Relaxed structures: Al0.3125Ga0.6875As/Al0.1875Ga0.8125As on GaAs(001)

Each layer is strained to the substrate's lattice, and an alloy is one quasirandom cell.

A superlattice of the two layers (Al13As48Ga35), relaxed in r2SCAN:
96
Lattice="7.9917 0 0 0 7.9917 0 0 0 33.9426" pbc="T T T"
Ga 3.995 3.997 0.709
Al 7.99 3.998 0.704
Al 0 7.99 0.709
Al 3.997 7.99 0.714
As 1.997 0 2.122
As 5.995 0.002 2.122
As 1.995 3.995 2.122
As 5.996 3.993 2.123
Ga 1.999 1.998 3.542
Al 5.992 1.997 3.539
Ga 1.999 5.993 3.539
Ga 5.993 5.993 3.537
As 3.998 1.998 4.954
As 7.989 1.999 4.952
As -0.001 5.993 4.951
As 3.997 5.994 4.952
Ga 0.002 3.997 6.367
Ga 3.994 3.997 6.367
Ga 0.002 7.991 6.366
Ga 3.994 7.991 6.366
As 1.999 0.002 7.782
As 5.993 0 7.78
As 1.998 3.995 7.781
As 5.994 3.996 7.78
Al 1.997 2 9.195
Ga 5.993 1.999 9.195
Ga 1.998 5.993 9.191
Ga 5.994 5.993 9.194
As 0.002 1.997 10.611
As 3.993 1.995 10.61
As 0.002 5.995 10.611
As 3.995 5.997 10.61
Al 3.999 0 12.029
Al 7.99 -0.001 12.024
Ga 3.997 3.997 12.022
Al 7.989 3.997 12.019
As 1.998 0 13.435
As 5.995 0.001 13.439
As 1.996 3.995 13.434
As 5.995 3.994 13.437
Ga 2 1.999 14.855
Al 5.993 1.999 14.853
Ga 1.999 5.992 14.852
Ga 5.993 5.991 14.853
As 3.998 1.998 16.267
As 7.99 1.997 16.267
As 0.001 5.995 16.268
As 3.996 5.994 16.268
Al 0.002 0.001 17.681
Ga 3.994 0 17.684
Ga 0.001 3.996 17.68
Ga 3.994 3.995 17.681
As 5.995 0 19.093
As 1.999 3.997 19.095
As 5.993 3.996 19.094
As 1.997 7.99 19.095
Ga 2 1.998 20.508
Ga 5.992 1.998 20.508
Ga 2 5.994 20.51
Ga 5.992 5.994 20.508
As 0 1.998 21.925
As 3.996 1.999 21.925
As 0 5.994 21.925
As 3.996 5.993 21.926
Al 0 0 23.333
Ga 3.996 0 23.341
Al 0 3.996 23.333
Ga 3.996 3.996 23.341
As 1.996 3.996 24.75
As 5.996 3.996 24.75
As 1.995 0 24.75
As 5.996 0 24.751
Ga 2.001 1.999 26.166
Ga 5.991 1.999 26.167
Ga 2.001 5.992 26.166
Ga 5.991 5.992 26.167
As 0 1.996 27.581
As 3.996 1.998 27.583
As 0 5.996 27.581
As 3.996 5.994 27.583
Al 0 0 28.995
Ga 3.996 0 28.998
Ga 0 3.996 28.991
Ga 3.996 3.996 28.995
As 1.997 0 30.408
As 5.995 0 30.408
As 1.998 3.995 30.407
As 5.994 3.996 30.407
Ga 2 1.999 31.823
Ga 5.992 1.999 31.823
Ga 2 5.992 31.821
Ga 5.992 5.992 31.822
As 0 1.998 33.24
As 3.996 1.996 33.241
As 0.001 5.995 33.238
As 3.995 5.995 33.24
